Relaxed crystal structures

FeCo3Si4 (R3), relaxed in r2SCAN:
{"group": "R3", "cell": {"a": 6.224, "c": 7.638}, "sites": [["Fe", "3a", 0, 0, 0.14], ["Co", "9b", 0.356, 0.4325, 0.2848], ["Si", "3a", 0, 0, 0.8434], ["Si", "9b", 0.9557, 0.2265, 0.3828]]}
